Relaxed surfaces of BiSbTe3 (P2/m)

Miller indices refer to the conventional cell with roughly a = 7.7 Å, b = 4.4 Å, c = 11.4 Å, beta = 102.9°. A slab's termination, or an adsorbate's site, needn't be the most stable one. Unless it was free, the lattice is the bulk crystal's, which may come from another functional.

A (001) slab (2 Bi, 2 Sb and 6 Te atoms), relaxed in r2SCAN+rVV10:
10
Lattice="4.3385 0 0 0 7.5212 0 0 0 21.9481" pbc="T T F"
Te 2.169 6.348 7.242
Te 0 2.431 7.287
Bi 0 5.021 8.941
Sb 2.169 1.239 8.978
Te 0 0 10.974
Te 2.169 3.761 10.974
Bi 0 2.5 13.007
Sb 2.169 6.282 12.97
Te 2.169 1.174 14.706
Te 0 5.09 14.662
